Relaxed structures: Pm-3m SrMg(100) on Pm-3m Ti3AlC(100)

1 cell of SrMg(100) on 1 of Ti3AlC(100), with [001] along [010]; the film is strained by −0.4% and −0.4% in the plane and +0.2% along its normal. The learned potential PET-MAD placed the film on the substrate, for up to three pairs of terminations. DFT then relaxed up to 6 Å on each side of the interface, with the rest of the substrate held and the rest of the film rigid, and the same atoms of each slab alone.

The interface (3 Al, 3 C, 3 Mg, 3 Sr and 9 Ti atoms), relaxed in r2SCAN+rVV10:
21
Lattice="4.163 0 0 0 4.163 0 0 0 35.84" pbc="T T F"
Al 0.003 0.002 6.74
Ti 2.081 2.083 6.657
Ti 0 2.081 8.681
C 2.082 2.081 8.672
Ti 2.085 4.162 8.682
Ti 2.084 2.082 10.747
Al 0.001 0.003 10.754
Ti 2.083 0.002 12.838
Ti 0.002 2.083 12.838
C 2.083 2.083 12.829
Al 0.002 0.002 14.916
Ti 2.083 2.083 14.903
Ti 2.083 0.002 16.885
Ti 0.001 2.084 16.885
C 2.083 2.084 17.075
Mg 2.083 2.084 19.194
Sr 0.001 0.003 20.943
Mg 2.083 2.085 22.922
Sr 0.002 0.004 24.99
Mg 2.08 2.081 27.07
Sr 4.159 0.002 29.152

The strained slab of Pm-3m SrMg(100) alone (3 Mg and 3 Sr atoms), relaxed in r2SCAN+rVV10:
6
Lattice="4.163 0 0 0 4.163 0 0 0 24" pbc="T T F"
Mg 2.08 2.089 6.893
Sr 4.162 0.007 8.93
Mg 2.082 2.088 10.955
Sr 0.003 0.006 13.026
Mg 2.081 2.083 15.106
Sr 4.16 0.004 17.188

The interface (3 Al, 3 C, 3 Mg, 3 Sr and 9 Ti atoms), relaxed in r2SCAN+rVV10:
21
Lattice="4.163 0 0 0 4.163 0 0 0 35.84" pbc="T T F"
C 2.081 2.08 6.745
Ti 4.162 2.081 7.033
Ti 2.08 4.161 7.032
Al 4.162 0.001 8.932
Ti 2.08 2.081 8.962
C 2.078 2.08 11.017
Ti 4.159 2.078 11.028
Ti 2.083 4.162 11.029
Ti 2.08 2.079 13.113
Al 4.161 4.161 13.107
C 2.079 2.08 15.202
Ti 4.161 2.08 15.165
Ti 2.08 4.161 15.186
Ti 2.079 2.08 17.242
Al 4.161 4.161 17.201
Mg 2.078 4.162 19.258
Sr 4.16 2.081 20.811
Mg 2.077 0 22.827
Sr 4.159 2.082 24.905
Mg 2.074 4.159 26.986
Sr 4.153 2.08 29.067

The interface (3 Al, 3 C, 3 Mg, 3 Sr and 9 Ti atoms), relaxed in r2SCAN+rVV10:
21
Lattice="4.163 0 0 0 4.163 0 0 0 38.4" pbc="T T F"
Ti 2.081 2.083 7.422
Al 0.003 0.002 7.504
Ti 0 2.081 9.445
C 2.082 2.081 9.436
Ti 2.085 4.162 9.446
Al 0.001 0.003 11.518
Ti 2.084 2.082 11.511
Ti 2.083 0.001 13.602
Ti 0.001 2.083 13.603
C 2.082 2.083 13.603
Al 0.001 0.001 15.655
Ti 2.083 2.083 15.685
Ti 2.082 0.001 17.558
Ti 0.001 2.083 17.558
C 2.082 2.082 17.92
Sr 2.081 2.076 20.56
Mg 4.162 4.156 22.787
Sr 2.081 2.073 24.795
Mg 4.162 4.154 26.858
Sr 2.077 2.069 28.955
Mg 4.158 4.15 31.012

The strained slab of Pm-3m SrMg(100) alone (3 Mg and 3 Sr atoms), relaxed in r2SCAN+rVV10:
6
Lattice="4.163 0 0 0 4.163 0 0 0 24" pbc="T T F"
Sr 2.081 2.073 6.814
Mg 0.002 4.151 8.889
Sr 2.083 2.069 10.957
Mg 0.001 4.148 13.032
Sr 2.079 2.063 15.129
Mg 4.16 4.144 17.186
